Relaxed structures from a DFT study of these cases:
- tricarbonyl(cycloheptatriene)molybdenum adsorbed on a full inhibitor layer of acetylacetone (enol) (bound by Hacac → C5H7O2* + ½ H2; 3.3 per nm²) on bare Mo(110)
- the reaction [C5H7O2]* + Mo(cht)(CO)3 → [C5H7O2]Mo(cht)(CO)2* + CO (Mo(cht)(CO)3 = tricarbonyl(cycloheptatriene)molybdenum) at a full inhibitor layer of acetylacetone (enol) (bound by Hacac → C5H7O2* + ½ H2; 3.3 per nm²) on bare Mo(110)
- the reaction Mo(cht)(CO)3 → Mo(cht)(CO)2* + CO* (Mo(cht)(CO)3 = tricarbonyl(cycloheptatriene)molybdenum) at a full inhibitor layer of acetylacetone (enol) (bound by Hacac → C5H7O2* + ½ H2; 3.3 per nm²) on bare Mo(110)
- tricarbonyl(cycloheptatriene)molybdenum adsorbed on a full inhibitor layer of acetylacetone (enol) (bound by Hacac → C5H7O2* + ½ H2; 3.3 per nm²), less one molecule per cell, on bare Mo(110)
- the reaction Mo(cht)(CO)3 → Mo(cht)(CO)2* + CO* (Mo(cht)(CO)3 = tricarbonyl(cycloheptatriene)molybdenum) at a full inhibitor layer of acetylacetone (enol) (bound by Hacac → C5H7O2* + ½ H2; 3.3 per nm²), less one molecule per cell, on bare Mo(110)

They can include metastable forms and reference structures, such as a clean host or a free molecule. Learned potentials proposed many of the starting structures, and made any amorphous part.

A slab (C35H43Mo89O13), relaxed in r2SCAN+rVV10 with the first 44 atoms held:
180
Lattice="12.9631 0 0 -6.1003 11.8623 0 0 0 32.5" pbc="T T F"
Mo 6.482 0 6
Mo 9.15 0.539 6
Mo 11.819 1.078 6
Mo 1.525 1.618 6
Mo 4.194 2.157 6
Mo 6.863 2.696 6
Mo 9.532 3.235 6
Mo -0.762 3.774 6
Mo 1.906 4.314 6
Mo 4.575 4.853 6
Mo 7.244 5.392 6
Mo -3.05 5.931 6
Mo -0.381 6.47 6
Mo 2.288 7.01 6
Mo 4.957 7.549 6
Mo 7.625 8.088 6
Mo -2.669 8.627 6
Mo 0 9.166 6
Mo 2.669 9.706 6
Mo 5.338 10.245 6
Mo -4.957 10.784 6
Mo -2.288 11.323 6
Mo 0 0 8.223
Mo 2.669 0.539 8.223
Mo 5.338 1.078 8.223
Mo 8.007 1.618 8.223
Mo 10.676 2.157 8.223
Mo 0.381 2.696 8.223
Mo 3.05 3.235 8.223
Mo 5.719 3.774 8.223
Mo 8.388 4.314 8.223
Mo -1.906 4.853 8.223
Mo 0.763 5.392 8.223
Mo 3.431 5.931 8.223
Mo 6.1 6.47 8.223
Mo 8.769 7.01 8.223
Mo -1.525 7.549 8.223
Mo 1.144 8.088 8.223
Mo 3.813 8.627 8.223
Mo 6.482 9.166 8.223
Mo -3.813 9.706 8.223
Mo -1.144 10.245 8.223
Mo 1.525 10.784 8.223
Mo 4.194 11.323 8.223
Mo 9.147 0.517 10.416
Mo 11.808 1.068 10.423
Mo 6.868 2.675 10.413
Mo 9.524 3.274 10.442
Mo -0.751 3.769 10.434
Mo 1.895 4.33 10.377
Mo 7.256 5.388 10.444
Mo 7.654 8.074 10.389
Mo -2.689 8.658 10.408
Mo 1.543 1.6 10.464
Mo 4.209 2.144 10.5
Mo 4.584 4.853 10.507
Mo -3.03 5.95 10.475
Mo -0.381 6.49 10.483
Mo 2.282 7.03 10.514
Mo 4.961 7.543 10.454
Mo -0.009 9.177 10.496
Mo 2.671 9.697 10.518
Mo 5.356 10.232 10.457
Mo -4.957 10.797 10.507
Mo -2.294 11.318 10.452
Mo 0.389 11.849 10.472
Mo 12.887 0.096 12.61
Mo 5.251 1.107 12.605
Mo 8.048 1.634 12.626
Mo 10.687 2.135 12.562
Mo 0.396 2.79 12.57
Mo 2.905 3.241 12.641
Mo 8.377 4.302 12.612
Mo 3.522 5.828 12.619
Mo 6.166 6.538 12.644
Mo 8.823 6.944 12.608
Mo -1.588 7.693 12.633
Mo 6.478 9.048 12.587
Mo 1.494 10.841 12.633
Mo 5.908 3.761 12.734
Mo 0.772 5.433 12.65
Mo 1.145 8.052 12.736
Mo 3.819 8.666 12.671
Mo -3.83 9.769 12.659
Mo -1.156 10.287 12.658
Mo 4.177 11.314 12.665
Mo 2.586 0.57 12.771
Mo -1.685 4.846 12.761
O 9.685 5.455 14.08
O 8.776 0.046 14.152
O 5.217 2.426 14.245
O -1.382 3.177 14.156
O 4.866 6.376 14.238
O 5.645 11.222 14.206
O 1.236 0.316 14.336
O 0.82 6.53 14.34
O 0.308 10.108 14.31
O 2.57 8.495 14.413
C 7.572 9.777 14.418
C 3.784 4.294 14.502
C 5.128 4.994 14.512
C 9.299 2.394 14.562
C 3.904 2.829 14.59
C -0.465 5.938 14.599
C -2.911 6.756 14.566
C 6.063 9.943 14.552
C 8.36 1.276 14.714
C 10.742 2.168 14.688
C -1.474 7.027 14.689
C -4.482 10.909 14.74
H 8.885 3.331 14.962
H 7.856 8.923 15.022
H 3.042 4.718 15.192
H 8.133 7.084 15.539
H -1.251 7.754 15.475
H 6.562 0.58 15.635
C 0.249 9.821 15.585
H -1.847 9.896 15.622
H 3.649 1.078 15.734
H -0.6 1.225 15.721
H 0.394 4.296 15.749
C 2.302 8.42 15.687
C 3.425 2.138 15.827
C 5.897 4.873 15.813
H 6.829 5.439 15.766
C 9.204 7.113 15.755
C 7.458 1.141 15.89
C 11.318 1.489 15.884
C -0.342 5.097 15.856
C 5.487 9.503 15.864
H 4.406 9.656 15.868
H 2.35 2.251 15.969
H 6.133 3.828 16.008
H 4.001 7.175 16.045
H 10.76 0.584 16.121
H -1.306 4.642 16.091
H -3.491 8.096 16.136
H 5.707 8.455 16.057
H 7.149 2.128 16.231
C -4.105 10.919 16.207
C 1.221 9.091 16.25
C -1.012 10.225 16.251
H -1.083 11.317 16.298
H -3.262 11.553 16.449
C 3.087 7.478 16.541
H 5.297 5.262 16.649
H 9.406 6.388 16.554
H -3.909 9.92 16.588
H 7.978 0.633 16.714
H 11.253 2.168 16.744
H 3.953 2.524 16.711
H -0.052 5.755 16.686
H 2.475 6.582 16.699
H 5.911 10.101 16.681
H -4.974 11.314 16.75
H 8.468 4.187 17.11
H 1.043 8.916 17.304
H -1.114 9.81 17.251
H 3.307 7.911 17.519
H 10.702 4.126 17.887
C 8.614 3.96 18.161
O 6.884 7.449 18.212
H 6.54 3.53 18.317
C 9.918 3.936 18.612
O -1.659 7.616 18.641
C 7.692 6.86 18.787
C 7.437 3.403 18.922
C -2.495 6.918 19.033
H 7.558 2.326 19.096
Mo 9.036 5.784 19.764
C 10.366 3.852 19.972
H -1.523 3.818 20.114
C 7.255 4.146 20.222
H 6.256 4.487 20.464
C 9.596 3.958 21.14
C 8.182 4.173 21.245
C 9.005 7.116 21.215
O -3.937 7.918 22.046
H 10.151 3.994 22.07
H 7.842 4.508 22.219

A slab (C35H43Mo89O13), relaxed in r2SCAN+rVV10 with the first 44 atoms held:
180
Lattice="12.9631 0 0 -6.1003 11.8623 0 0 0 32.5" pbc="T T F"
Mo 6.482 0 6
Mo 9.15 0.539 6
Mo 11.819 1.078 6
Mo 1.525 1.618 6
Mo 4.194 2.157 6
Mo 6.863 2.696 6
Mo 9.532 3.235 6
Mo -0.762 3.774 6
Mo 1.906 4.314 6
Mo 4.575 4.853 6
Mo 7.244 5.392 6
Mo -3.05 5.931 6
Mo -0.381 6.47 6
Mo 2.288 7.01 6
Mo 4.957 7.549 6
Mo 7.625 8.088 6
Mo -2.669 8.627 6
Mo 0 9.166 6
Mo 2.669 9.706 6
Mo 5.338 10.245 6
Mo -4.957 10.784 6
Mo -2.288 11.323 6
Mo 0 0 8.223
Mo 2.669 0.539 8.223
Mo 5.338 1.078 8.223
Mo 8.007 1.618 8.223
Mo 10.676 2.157 8.223
Mo 0.381 2.696 8.223
Mo 3.05 3.235 8.223
Mo 5.719 3.774 8.223
Mo 8.388 4.314 8.223
Mo -1.906 4.853 8.223
Mo 0.763 5.392 8.223
Mo 3.431 5.931 8.223
Mo 6.1 6.47 8.223
Mo 8.769 7.01 8.223
Mo -1.525 7.549 8.223
Mo 1.144 8.088 8.223
Mo 3.813 8.627 8.223
Mo 6.482 9.166 8.223
Mo -3.813 9.706 8.223
Mo -1.144 10.245 8.223
Mo 1.525 10.784 8.223
Mo 4.194 11.323 8.223
Mo 9.147 0.523 10.425
Mo 11.811 1.074 10.432
Mo 6.852 2.657 10.4
Mo 9.518 3.272 10.447
Mo 1.89 4.343 10.4
Mo 7.249 5.393 10.446
Mo 7.657 8.071 10.382
Mo -2.673 8.631 10.442
Mo 1.539 1.603 10.465
Mo 4.2 2.144 10.499
Mo -0.766 3.765 10.454
Mo 4.567 4.851 10.509
Mo -3.03 5.939 10.481
Mo -0.392 6.478 10.453
Mo 2.3 7.039 10.462
Mo 4.963 7.544 10.471
Mo -0.007 9.184 10.471
Mo 2.688 9.711 10.504
Mo 5.36 10.239 10.459
Mo -4.949 10.794 10.512
Mo -2.294 11.306 10.461
Mo 0.39 11.852 10.479
Mo 0.81 5.438 12.521
Mo 12.906 0.108 12.621
Mo 5.246 1.099 12.609
Mo 10.681 2.145 12.571
Mo 0.365 2.799 12.6
Mo 8.288 4.268 12.564
Mo 6.154 6.549 12.643
Mo 8.832 6.985 12.648
Mo -1.427 7.558 12.613
Mo 1.186 8.023 12.6
Mo 6.487 9.063 12.596
Mo -1.124 10.239 12.646
Mo 1.505 10.839 12.64
Mo 8.063 1.625 12.656
Mo 2.884 3.224 12.652
Mo 5.875 3.747 12.726
Mo 3.48 5.849 12.663
Mo 3.83 8.666 12.652
Mo -3.814 9.724 12.674
Mo 4.178 11.304 12.676
Mo 2.594 0.568 12.752
Mo -1.845 4.92 12.821
O 9.329 5.372 14.046
O 8.801 0.018 14.169
O 5.204 2.407 14.246
O -1.393 3.222 14.159
O 4.878 6.353 14.247
O 5.672 11.202 14.195
O 1.283 0.269 14.332
O 0.326 10.091 14.294
O 2.481 8.272 14.369
C 7.591 9.746 14.441
C 3.785 4.283 14.5
C 5.14 4.967 14.515
C 9.337 2.34 14.642
C 3.892 2.814 14.594
C -3.185 6.623 14.636
H -1.089 7.417 14.62
C 6.089 9.928 14.567
C 10.788 2.152 14.693
C -1.703 6.46 14.666
C 8.409 1.23 14.766
C -4.448 10.863 14.752
H 0.915 6.058 14.988
H 7.871 8.887 15.039
H 8.936 3.27 15.054
H 3.064 4.705 15.212
H 0.578 4.373 15.498
H 6.55 0.574 15.606
H -0.489 1.22 15.635
C 0.252 9.767 15.554
H 6.885 5.31 15.743
C 0.385 5.429 15.72
C -1.094 5.646 15.701
H 7.964 7.127 15.705
C 2.288 8.336 15.663
H 3.609 1.073 15.751
C 3.406 2.137 15.836
C 5.911 4.827 15.811
H -1.828 9.539 15.778
C 7.46 1.09 15.906
C 11.44 1.488 15.851
C 9.025 6.952 15.895
C 5.499 9.52 15.882
H 4.415 9.649 15.864
H 2.335 2.268 15.989
H 6.071 3.776 16.044
H 4.063 7.209 16.033
H -1.262 11.179 15.975
H 10.888 0.598 16.149
H 5.737 8.483 16.109
C 1.222 9.029 16.22
C -1.02 10.14 16.212
C -4.072 10.875 16.218
H 7.192 2.073 16.287
H -3.512 7.855 16.339
H -3.226 11.502 16.465
O -1.796 5.102 16.586
H 5.347 5.282 16.637
H 9.123 6.142 16.623
C 3.162 7.511 16.554
H -3.883 9.87 16.59
H 7.944 0.54 16.722
H 11.423 2.199 16.683
H 3.943 2.518 16.715
H 0.771 5.622 16.722
H 5.894 10.158 16.682
H 2.628 6.598 16.839
H -4.934 11.28 16.763
H 1.083 8.921 17.289
H -0.997 9.995 17.292
H 3.409 8.044 17.474
H -1.458 7.589 17.868
O 9.38 2.221 18.475
O 0.617 2.415 18.45
C -0.214 3.227 18.461
H 0.699 6.952 18.533
C 10.134 3.107 18.553
Mo -1.605 4.593 18.671
C -1.387 7.004 18.785
H -3.523 7.093 18.887
C -0.122 6.616 19.158
C -2.653 6.624 19.33
C 10.05 5.624 20.293
H 8.999 5.435 20.488
H 1.272 5.68 20.457
C 0.219 5.965 20.471
C -0.615 4.713 20.678
C -2.005 4.735 20.918
H -0.089 3.869 21.112
H 0.09 6.669 21.305
H 10.513 3.92 21.477
O -4.459 8.896 23.959
C -3.958 9.578 24.702

A slab (C34H43Mo89O12), relaxed in r2SCAN+rVV10 with the first 44 atoms held:
178
Lattice="12.9631 0 0 -6.1003 11.8623 0 0 0 32.5" pbc="T T F"
Mo 6.482 0 6
Mo 9.15 0.539 6
Mo 11.819 1.078 6
Mo 1.525 1.618 6
Mo 4.194 2.157 6
Mo 6.863 2.696 6
Mo 9.532 3.235 6
Mo -0.762 3.774 6
Mo 1.906 4.314 6
Mo 4.575 4.853 6
Mo 7.244 5.392 6
Mo -3.05 5.931 6
Mo -0.381 6.47 6
Mo 2.288 7.01 6
Mo 4.957 7.549 6
Mo 7.625 8.088 6
Mo -2.669 8.627 6
Mo 0 9.166 6
Mo 2.669 9.706 6
Mo 5.338 10.245 6
Mo -4.957 10.784 6
Mo -2.288 11.323 6
Mo 0 0 8.223
Mo 2.669 0.539 8.223
Mo 5.338 1.078 8.223
Mo 8.007 1.618 8.223
Mo 10.676 2.157 8.223
Mo 0.381 2.696 8.223
Mo 3.05 3.235 8.223
Mo 5.719 3.774 8.223
Mo 8.388 4.314 8.223
Mo -1.906 4.853 8.223
Mo 0.763 5.392 8.223
Mo 3.431 5.931 8.223
Mo 6.1 6.47 8.223
Mo 8.769 7.01 8.223
Mo -1.525 7.549 8.223
Mo 1.144 8.088 8.223
Mo 3.813 8.627 8.223
Mo 6.482 9.166 8.223
Mo -3.813 9.706 8.223
Mo -1.144 10.245 8.223
Mo 1.525 10.784 8.223
Mo 4.194 11.323 8.223
Mo 9.147 0.523 10.425
Mo 11.811 1.074 10.432
Mo 6.852 2.657 10.4
Mo 9.518 3.272 10.446
Mo 1.89 4.343 10.4
Mo 7.249 5.393 10.448
Mo 7.658 8.072 10.382
Mo -2.673 8.631 10.442
Mo 1.539 1.604 10.465
Mo 4.2 2.144 10.498
Mo -0.766 3.765 10.454
Mo 4.567 4.851 10.509
Mo -3.03 5.938 10.481
Mo -0.392 6.478 10.454
Mo 2.3 7.039 10.462
Mo 4.962 7.544 10.471
Mo -0.007 9.185 10.471
Mo 2.688 9.711 10.504
Mo 5.36 10.239 10.459
Mo -4.949 10.794 10.512
Mo -2.294 11.306 10.462
Mo 0.391 11.852 10.479
Mo 0.81 5.439 12.521
Mo -0.057 0.108 12.622
Mo 5.246 1.099 12.608
Mo 10.681 2.145 12.571
Mo 0.365 2.799 12.6
Mo 8.287 4.267 12.564
Mo 6.154 6.551 12.643
Mo 8.834 6.985 12.648
Mo -1.426 7.558 12.612
Mo 1.186 8.024 12.599
Mo 6.486 9.062 12.597
Mo -1.123 10.241 12.648
Mo 1.505 10.839 12.641
Mo 8.064 1.626 12.656
Mo 2.884 3.224 12.651
Mo 5.875 3.746 12.728
Mo 3.48 5.848 12.664
Mo 3.829 8.665 12.652
Mo -3.813 9.723 12.675
Mo 4.178 11.304 12.676
Mo 2.594 0.569 12.751
Mo -1.846 4.921 12.821
O 9.328 5.37 14.045
O 8.802 0.019 14.17
O 5.203 2.403 14.247
O -1.39 3.221 14.157
O 4.876 6.349 14.246
O 5.673 11.201 14.194
O 1.285 0.265 14.332
O 0.325 10.098 14.297
O 2.48 8.273 14.368
C 7.59 9.742 14.441
C 3.784 4.279 14.502
C 5.139 4.963 14.517
C 9.341 2.34 14.642
C 3.891 2.81 14.593
C -3.188 6.622 14.637
H -1.094 7.419 14.622
C 6.088 9.926 14.567
C 10.792 2.151 14.692
C -1.706 6.46 14.667
C 8.412 1.231 14.767
C -4.448 10.858 14.753
H 0.911 6.064 14.987
H 7.87 8.883 15.039
H 8.942 3.27 15.054
H 3.062 4.7 15.212
H 0.577 4.376 15.489
H 6.556 0.574 15.612
H -0.484 1.217 15.63
C 0.251 9.768 15.556
H 3.603 1.066 15.745
H 6.888 5.296 15.742
C 0.383 5.431 15.717
C -1.096 5.645 15.701
H 7.959 7.119 15.706
C 2.287 8.336 15.662
C 11.447 1.488 15.849
C 3.403 2.131 15.834
C 5.908 4.825 15.813
H -1.832 9.556 15.766
C 7.465 1.094 15.908
C 9.02 6.948 15.896
C 5.498 9.521 15.883
H 4.415 9.649 15.866
H 2.332 2.264 15.987
H 4.065 7.212 16.031
H -1.25 11.186 16
H 6.055 3.774 16.054
H 5.737 8.484 16.113
H 10.894 0.601 16.152
C 1.222 9.03 16.22
C -1.019 10.14 16.216
C -4.074 10.872 16.219
H 7.194 2.079 16.283
H -3.52 7.853 16.339
H -3.226 11.496 16.466
O -1.797 5.098 16.585
H 5.35 5.293 16.636
H 9.122 6.139 16.624
C 3.162 7.51 16.551
H -3.888 9.867 16.593
H 7.951 0.552 16.727
H 11.435 2.201 16.679
H 3.94 2.508 16.714
H 0.772 5.62 16.719
H 5.894 10.161 16.682
H 2.63 6.593 16.83
H -4.934 11.28 16.764
H 1.084 8.92 17.289
H -1.002 9.974 17.293
H 3.405 8.039 17.474
H -1.49 7.585 17.871
O 0.659 2.437 18.419
C -0.182 3.238 18.441
O 9.427 2.186 18.498
H 0.681 6.979 18.518
C 10.169 3.084 18.565
Mo -1.588 4.586 18.67
C -1.403 7 18.785
H -3.539 7.059 18.907
C -0.129 6.628 19.147
C -2.659 6.6 19.339
C 10.066 5.596 20.304
H 1.287 5.707 20.432
H 9.02 5.394 20.509
C 0.231 5.978 20.456
C -0.585 4.715 20.668
C -1.972 4.719 20.921
H -0.043 3.878 21.096
H 0.099 6.678 21.292
H 10.56 3.899 21.485

A slab (C30H36Mo89O11), relaxed in r2SCAN+rVV10 with the first 44 atoms held:
166
Lattice="12.9631 0 0 -6.1003 11.8623 0 0 0 27.5" pbc="T T F"
Mo 6.482 0 6
Mo 9.15 0.539 6
Mo 11.819 1.078 6
Mo 1.525 1.618 6
Mo 4.194 2.157 6
Mo 6.863 2.696 6
Mo 9.532 3.235 6
Mo -0.762 3.774 6
Mo 1.906 4.314 6
Mo 4.575 4.853 6
Mo 7.244 5.392 6
Mo -3.05 5.931 6
Mo -0.381 6.47 6
Mo 2.288 7.01 6
Mo 4.957 7.549 6
Mo 7.625 8.088 6
Mo -2.669 8.627 6
Mo 0 9.166 6
Mo 2.669 9.706 6
Mo 5.338 10.245 6
Mo -4.957 10.784 6
Mo -2.288 11.323 6
Mo 0 0 8.223
Mo 2.669 0.539 8.223
Mo 5.338 1.078 8.223
Mo 8.007 1.618 8.223
Mo 10.676 2.157 8.223
Mo 0.381 2.696 8.223
Mo 3.05 3.235 8.223
Mo 5.719 3.774 8.223
Mo 8.388 4.314 8.223
Mo -1.906 4.853 8.223
Mo 0.763 5.392 8.223
Mo 3.431 5.931 8.223
Mo 6.1 6.47 8.223
Mo 8.769 7.01 8.223
Mo -1.525 7.549 8.223
Mo 1.144 8.088 8.223
Mo 3.813 8.627 8.223
Mo 6.482 9.166 8.223
Mo -3.813 9.706 8.223
Mo -1.144 10.245 8.223
Mo 1.525 10.784 8.223
Mo 4.194 11.323 8.223
Mo 9.135 0.511 10.432
Mo 11.812 1.053 10.427
Mo 1.541 1.615 10.449
Mo 6.846 2.676 10.389
Mo 9.523 3.271 10.416
Mo 1.882 4.348 10.397
Mo 7.65 8.071 10.402
Mo -2.663 8.617 10.404
Mo -2.282 11.337 10.412
Mo 4.199 2.16 10.496
Mo -0.748 3.783 10.462
Mo 4.582 4.857 10.522
Mo 7.248 5.38 10.456
Mo -3.021 5.95 10.495
Mo -0.375 6.494 10.543
Mo 2.297 6.992 10.451
Mo 4.987 7.539 10.472
Mo -0.002 9.189 10.477
Mo 2.678 9.713 10.483
Mo 5.351 10.238 10.463
Mo -4.957 10.793 10.482
Mo 0.379 11.852 10.457
Mo 10.648 2.053 12.535
Mo -3.783 9.746 12.536
Mo 0.033 0.045 12.603
Mo 5.255 1.142 12.599
Mo 8.013 1.648 12.554
Mo 0.377 2.775 12.569
Mo 2.882 3.263 12.621
Mo 8.327 4.275 12.578
Mo 8.832 6.936 12.622
Mo 3.808 8.65 12.58
Mo -1.137 10.242 12.608
Mo 2.601 0.568 12.705
Mo 5.846 3.754 12.747
Mo 3.438 5.897 12.679
Mo 6.156 6.55 12.67
Mo 1.268 8.127 12.706
Mo 6.597 9.038 12.712
Mo 4.172 11.369 12.711
Mo -1.75 4.782 12.814
Mo 0.724 5.471 12.772
Mo -1.546 7.701 12.798
Mo 1.564 10.867 12.776
O 5.886 10.748 14.032
O -1.413 2.994 14.136
O 9.494 5.343 14.053
C -0.027 9.064 14.11
O 5.102 2.395 14.278
O 4.903 6.35 14.258
O 0.053 10.448 14.303
O 1.455 0.245 14.388
O 2.82 11.56 14.43
C 3.775 4.327 14.456
C 5.144 4.97 14.528
C -4.969 9.705 14.516
C 10.754 1.927 14.647
C 9.305 2.123 14.579
C 3.805 2.863 14.609
C -4.05 10.863 14.552
C 8.399 0.98 14.686
O 0.549 6.089 14.682
C -3.145 6.565 14.695
C 2.739 8.325 14.725
O 3.865 8.836 14.672
C -0.801 5.61 14.766
C -1.722 6.775 14.794
C 6.55 9.743 14.753
H 8.895 3.043 15.006
H 3.037 4.811 15.102
H -4.56 8.881 15.079
H -2.159 11.438 15.467
H 12.439 0.961 15.559
H -1.474 7.52 15.556
C -3.003 10.769 15.642
H 6.594 0.315 15.678
H 7.895 6.95 15.65
Mo 1.178 7.891 15.727
H -2.6 9.754 15.655
C 7.394 1.042 15.802
C 11.391 1.184 15.77
H 6.949 2.034 15.829
H 6.886 5.161 15.797
H 3.115 1.263 15.901
C 3.227 2.338 15.89
C 5.856 4.811 15.854
C 8.952 6.839 15.898
H 10.855 0.254 15.955
H 2.24 2.777 16.041
H -0.179 3.926 16.001
C -0.884 4.757 16.022
C 6.048 9.411 16.129
H 5.871 3.766 16.157
H -1.89 4.362 16.168
H 5.867 8.341 16.246
H 5.108 9.925 16.309
H -3.671 7.735 16.417
H 1.952 10.557 16.364
H -0.46 10.141 16.541
H 5.324 5.387 16.622
H 9.058 6 16.597
H -3.438 10.991 16.625
H 11.341 1.796 16.679
H 3.864 2.639 16.731
H 7.891 0.86 16.764
C 2.079 6.467 16.77
H -0.638 5.402 16.877
H 6.775 9.735 16.88
C 1.596 9.723 16.95
H 3.52 8.871 17.081
C 0.211 9.485 17.081
O 2.584 5.621 17.372
H -1.394 8.206 17.505
C 2.508 8.745 17.45
C -0.334 8.344 17.705
C 0.105 7.644 18.903
C 2.538 8.258 18.893
H 3.375 7.561 19.012
H -0.678 7.066 19.388
C 1.319 7.626 19.466
H 2.818 9.136 19.493
H 1.459 7.052 20.376

A slab (C30H36Mo89O11), relaxed in r2SCAN+rVV10 with the first 44 atoms held:
166
Lattice="12.9631 0 0 -6.1003 11.8623 0 0 0 27.5" pbc="T T F"
Mo 6.482 0 6
Mo 9.15 0.539 6
Mo 11.819 1.078 6
Mo 1.525 1.618 6
Mo 4.194 2.157 6
Mo 6.863 2.696 6
Mo 9.532 3.235 6
Mo -0.762 3.774 6
Mo 1.906 4.314 6
Mo 4.575 4.853 6
Mo 7.244 5.392 6
Mo -3.05 5.931 6
Mo -0.381 6.47 6
Mo 2.288 7.01 6
Mo 4.957 7.549 6
Mo 7.625 8.088 6
Mo -2.669 8.627 6
Mo 0 9.166 6
Mo 2.669 9.706 6
Mo 5.338 10.245 6
Mo -4.957 10.784 6
Mo -2.288 11.323 6
Mo 0 0 8.223
Mo 2.669 0.539 8.223
Mo 5.338 1.078 8.223
Mo 8.007 1.618 8.223
Mo 10.676 2.157 8.223
Mo 0.381 2.696 8.223
Mo 3.05 3.235 8.223
Mo 5.719 3.774 8.223
Mo 8.388 4.314 8.223
Mo -1.906 4.853 8.223
Mo 0.763 5.392 8.223
Mo 3.431 5.931 8.223
Mo 6.1 6.47 8.223
Mo 8.769 7.01 8.223
Mo -1.525 7.549 8.223
Mo 1.144 8.088 8.223
Mo 3.813 8.627 8.223
Mo 6.482 9.166 8.223
Mo -3.813 9.706 8.223
Mo -1.144 10.245 8.223
Mo 1.525 10.784 8.223
Mo 4.194 11.323 8.223
Mo 9.131 0.511 10.44
Mo 11.81 1.05 10.426
Mo 6.849 2.681 10.396
Mo 9.526 3.274 10.42
Mo 1.885 4.345 10.396
Mo 2.292 6.987 10.445
Mo 7.648 8.068 10.408
Mo -2.666 8.62 10.399
Mo -2.275 11.328 10.417
Mo 1.545 1.613 10.451
Mo 4.202 2.158 10.5
Mo -0.746 3.779 10.46
Mo 4.581 4.858 10.52
Mo 7.254 5.384 10.454
Mo -3.02 5.954 10.497
Mo -0.382 6.485 10.523
Mo 4.984 7.538 10.47
Mo 0.003 9.184 10.473
Mo 2.683 9.714 10.476
Mo 5.349 10.238 10.465
Mo -4.959 10.793 10.482
Mo 0.381 11.855 10.463
Mo 10.649 2.052 12.54
Mo -3.782 9.744 12.543
Mo 0.021 0.041 12.594
Mo 5.258 1.139 12.609
Mo 8.016 1.667 12.562
Mo 0.383 2.774 12.565
Mo 2.891 3.267 12.63
Mo 8.345 4.293 12.586
Mo 8.846 6.936 12.626
Mo 1.216 8.15 12.649
Mo 3.789 8.629 12.564
Mo -1.153 10.242 12.611
Mo 2.601 0.564 12.706
Mo 5.851 3.767 12.737
Mo 3.437 5.911 12.668
Mo 6.157 6.538 12.679
Mo 6.598 9.04 12.717
Mo 4.154 11.373 12.717
Mo -1.727 4.795 12.812
Mo 0.74 5.469 12.767
Mo -1.542 7.675 12.781
Mo 1.551 10.872 12.789
O 5.874 10.745 14.027
O -1.402 3.002 14.132
O 9.556 5.371 14.075
C 0.197 9.199 14.102
O 5.11 2.419 14.274
O 4.89 6.389 14.262
O 1.424 0.272 14.373
O 0.022 10.511 14.363
O 2.81 11.574 14.442
C 3.789 4.357 14.457
C 5.153 5.012 14.519
C -4.979 9.723 14.516
C -4.072 10.895 14.538
C 10.764 1.938 14.649
C 9.315 2.137 14.585
C 3.817 2.894 14.617
C 8.404 0.998 14.699
O 0.655 6.063 14.685
C -3.048 6.61 14.681
O 3.907 8.883 14.654
C -0.709 5.626 14.77
C -1.616 6.808 14.801
C 6.542 9.749 14.758
H 8.911 3.061 15.009
C 2.853 8.346 14.977
H 3.049 4.847 15.099
H -4.557 8.913 15.091
H -2.197 11.51 15.433
H 12.449 0.971 15.561
H 7.997 7.011 15.644
H -1.393 7.558 15.573
H -2.595 9.82 15.636
C -3.023 10.823 15.619
H 6.583 0.376 15.689
H 6.921 5.229 15.742
C 7.413 1.063 15.827
C 11.401 1.193 15.771
C 5.902 4.851 15.825
Mo 1.308 7.808 15.772
H 3.084 1.31 15.911
H 7.011 2.072 15.897
C 3.247 2.378 15.905
C 9.056 6.908 15.885
H 10.864 0.263 15.953
H -0.125 3.9 15.961
C -0.807 4.749 16.009
H 2.283 2.859 16.081
H 5.954 3.802 16.107
C 6.044 9.407 16.136
H -1.822 4.377 16.155
H 5.879 8.333 16.247
H 5.097 9.903 16.328
H -3.559 7.809 16.39
H 1.553 10.466 16.505
H 5.377 5.399 16.615
H 9.167 6.076 16.592
H -3.454 11.041 16.606
H 11.348 1.802 16.682
H 3.913 2.643 16.735
H 7.916 0.825 16.773
H -0.536 5.363 16.877
C 2.358 6.563 16.866
H 6.772 9.734 16.885
H -0.764 10.626 16.879
C 1.113 9.636 17.04
C -0.301 9.75 17.318
O 3.044 5.873 17.498
C 1.985 8.756 17.741
H 3.044 8.995 17.677
C -1.14 8.884 17.949
H -2.194 9.148 17.953
C -0.811 7.617 18.569
H -1.628 6.904 18.651
C 0.389 7.259 19.055
C 1.577 8.17 19.091
H 0.515 6.254 19.446
H 2.427 7.637 19.517
H 1.36 9.016 19.758
